Relaxed structures from a DFT study of the fcc Cu(111) / about 10 Å of melt-quenched Ta / fcc Cu(111) junction

They can include metastable forms and reference structures, such as a clean host or a free molecule. Learned potentials proposed many of the starting structures, and made any amorphous part.

One of the parted halves (Cu84Ta42), relaxed in r2SCAN with the first 28 atoms held:
126
Lattice="8.7585 0 0 2.1896 8.8493 0 0 0 42" pbc="T T F"
Cu 2.92 0 6.5
Cu 7.299 0 6.5
Cu 0.73 1.264 6.5
Cu 5.109 1.264 6.5
Cu 2.92 2.528 6.5
Cu 7.299 2.528 6.5
Cu 5.109 3.793 6.5
Cu 9.488 3.793 6.5
Cu 2.92 5.057 6.5
Cu 7.299 5.057 6.5
Cu 5.109 6.321 6.5
Cu 9.488 6.321 6.5
Cu 2.92 7.585 6.5
Cu 7.299 7.585 6.5
Cu 1.46 0 8.564
Cu 5.839 0 8.564
Cu 3.649 1.264 8.564
Cu 8.029 1.264 8.564
Cu 1.46 2.528 8.564
Cu 5.839 2.528 8.564
Cu 3.649 3.793 8.564
Cu 8.029 3.793 8.564
Cu 1.46 5.057 8.564
Cu 5.839 5.057 8.564
Cu 3.649 6.321 8.564
Cu 8.029 6.321 8.564
Cu 5.839 7.585 8.564
Cu 10.218 7.585 8.564
Cu 2.194 1.258 10.575
Cu 6.593 1.267 10.597
Cu 4.413 2.542 10.573
Cu 8.763 2.542 10.61
Cu 2.165 3.83 10.599
Cu 6.564 3.811 10.642
Cu 8.733 5.084 10.635
Cu 4.365 7.559 10.639
Cu 8.757 7.588 10.625
Cu 2.199 8.827 10.627
Cu 6.572 8.844 10.602
Cu 4.364 5.051 10.682
Cu 2.186 6.322 10.667
Cu 6.54 6.32 10.655
Cu 2.963 2.571 12.504
Cu 0.752 1.243 12.613
Cu 5.142 1.258 12.602
Cu 5.081 8.811 12.619
Cu 7.305 0.009 12.675
Cu 7.297 2.547 12.668
Cu 9.43 3.851 12.679
Cu 9.5 6.324 12.731
Cu 7.3 7.574 12.686
Cu 5.118 3.792 12.763
Cu 2.883 5.026 12.804
Cu 7.252 5.06 12.758
Cu 5.077 6.287 12.81
Cu 2.923 7.583 12.802
Cu 1.59 2.564 14.443
Cu 3.605 1.299 14.455
Cu 8.127 1.355 14.659
Cu 5.831 7.674 14.732
Cu 5.818 0.051 14.758
Cu 5.855 2.466 14.775
Cu 8.065 6.27 14.756
Cu 10.134 7.665 14.801
Cu 3.757 3.723 14.921
Cu 7.963 3.765 14.886
Cu 3.542 6.283 14.87
Cu 1.46 4.982 15.103
Cu 1.366 0.146 15.393
Cu 5.895 5.208 15.651
Ta 0.989 2.707 16.83
Ta 3.898 0.956 16.915
Ta 7.323 0.666 17.018
Ta 4.639 7.202 17.017
Ta 7.437 7.492 17.004
Ta 5.895 3.08 17.296
Ta 8.437 4.976 17.258
Ta 1.851 6.9 17.263
Ta 3.441 4.631 17.371
Ta 1.147 0.432 18.228
Ta 6.089 5.594 18.639
Ta 3.04 2.391 19.007
Ta 8.106 2.67 19.158
Ta 5.723 0.933 19.361
Ta 8.69 7.028 19.459
Ta 5.604 8.336 19.617
Ta 1.436 4.591 19.704
Ta 3.503 6.413 19.689
Ta 5.1 3.679 20.186
Ta 10.515 8.683 20.421
Ta 7.679 4.982 20.908
Ta 1.389 1.785 21.095
Ta 6.98 1.992 21.648
Ta 5.543 6.21 21.745
Ta 4.123 1.447 21.959
Ta 8.028 8.118 22.08
Ta 3.067 4.159 22.247
Ta 4.061 8.237 22.299
Ta 10.339 6.469 22.373
Ta 9.049 3.689 22.712
Ta 5.776 3.815 23.176
Ta 8.374 0.555 23.327
Ta 7.568 5.761 23.848
Ta 1.978 1.826 23.998
Ta 4.24 5.917 24.27
Ta 6.081 8.155 24.348
Ta 5.791 1.221 24.456
Ta 1.583 4.825 24.926
Ta 9.261 7.515 24.884
Ta 7.913 2.927 25.068
Ta 3.889 3.217 25.217
Ta 3.276 8.254 25.398
Cu 5.976 4.615 25.989
Cu 3.339 0.86 26.45
Cu 8.122 5.744 26.531
Cu 7.793 0.731 26.584
Cu 1.229 2.171 26.614
Cu 5.456 7.037 26.6
Cu 7.621 8.402 26.664
Cu 3.489 5.499 26.775
Cu 5.676 2.194 26.932
Cu 10.34 7.027 27.177
Cu 7.819 3.382 27.492
Cu 1.305 4.499 27.473
Cu 3.359 3.09 27.667
Cu 3.465 8.764 27.784

One of the parted halves (Cu56), relaxed in r2SCAN with the first 28 atoms held:
56
Lattice="8.7585 0 0 2.1896 8.8493 0 0 0 42" pbc="T T F"
Cu 3.694 0.858 33.293
Cu 8.073 0.858 33.293
Cu 1.504 2.123 33.293
Cu 5.884 2.123 33.293
Cu 3.694 3.387 33.293
Cu 8.073 3.387 33.293
Cu 1.504 4.651 33.293
Cu 5.884 4.651 33.293
Cu 3.694 5.915 33.293
Cu 8.073 5.915 33.293
Cu 5.884 7.179 33.293
Cu 10.263 7.179 33.293
Cu 3.694 8.444 33.293
Cu 8.073 8.444 33.293
Cu 2.234 0.858 35.357
Cu 6.614 0.858 35.357
Cu 4.424 2.123 35.357
Cu 8.803 2.123 35.357
Cu 2.234 3.387 35.357
Cu 6.614 3.387 35.357
Cu 4.424 4.651 35.357
Cu 8.803 4.651 35.357
Cu 2.234 5.915 35.357
Cu 6.614 5.915 35.357
Cu 4.424 7.179 35.357
Cu 8.803 7.179 35.357
Cu 2.234 8.444 35.357
Cu 6.614 8.444 35.357
Cu 2.241 0.859 29.198
Cu 6.62 0.859 29.199
Cu 4.431 2.123 29.2
Cu 8.81 2.124 29.2
Cu 2.241 3.387 29.199
Cu 6.62 3.389 29.199
Cu 4.431 4.652 29.2
Cu 8.81 4.653 29.199
Cu 2.241 5.916 29.2
Cu 6.619 5.917 29.2
Cu 4.431 7.18 29.198
Cu 8.809 7.181 29.198
Cu 2.242 8.445 29.198
Cu 6.619 8.445 29.199
Cu 0.781 0.858 31.24
Cu 5.16 0.856 31.24
Cu 2.97 2.12 31.239
Cu 7.349 2.122 31.239
Cu 5.16 3.384 31.239
Cu 9.539 3.386 31.239
Cu 2.971 4.649 31.24
Cu 7.35 4.65 31.239
Cu 5.16 5.914 31.239
Cu 9.539 5.914 31.238
Cu 2.971 7.179 31.239
Cu 7.35 7.178 31.239
Cu 5.16 8.442 31.239
Cu 9.54 8.442 31.238
